Relaxed surfaces of Te3Ag4Li2 (P-3m1)

Miller indices refer to the conventional cell with roughly a = 4.6 Å, c = 11.6 Å. A slab's termination, or an adsorbate's site, needn't be the most stable one. Unless it was free, the lattice is the bulk crystal's, which may come from another functional.

A (0001) slab (4 Ag, 2 Li and 3 Te atoms), relaxed in r2SCAN+D4:
9
Lattice="4.6697 0 0 -2.3349 4.0441 0 0 0 24.2" pbc="T T F"
Te 2.335 1.348 7.967
Ag 0 2.696 8.591
Ag 0 0 9.311
Li 2.335 1.348 10.986
Te 0 0 12.1
Li 0 2.696 13.214
Ag 0 0 14.889
Ag 2.335 1.348 15.609
Te 0 2.696 16.233

A (01-11) slab (12 Ag, 6 Li and 9 Te atoms), relaxed in r2SCAN+D4 with the first 9 atoms held:
27
Lattice="4.6697 0 0 -2.3349 12.176 0 0 0 23.9491" pbc="T T F"
Li 0 0.011 11.015
Ag 2.335 4.066 11.016
Ag 0 8.002 11.059
Te 2.335 1.343 11.975
Te 0 5.333 11.999
Te 2.335 9.53 11.95
Li 0 2.676 12.935
Ag 2.335 6.86 12.89
Ag 0 10.797 12.933
Li 0 10.922 7.584
Te 2.334 4.024 7.934
Te 0.001 8.234 7.899
Te 0 0.001 8.226
Ag 2.335 6.759 8.252
Ag -0.001 2.742 8.562
Li 2.335 1.327 9.188
Ag 0 5.518 9.214
Ag 2.336 9.451 9.17
Ag 2.335 9.344 14.735
Li 2.335 1.36 14.761
Ag -0.001 5.411 14.779
Ag 2.336 12.12 15.387
Te 0 2.685 15.723
Ag -0.001 8.103 15.697
Te 0.001 10.838 16.015
Te 2.334 6.629 16.051
Li 2.335 3.94 16.365
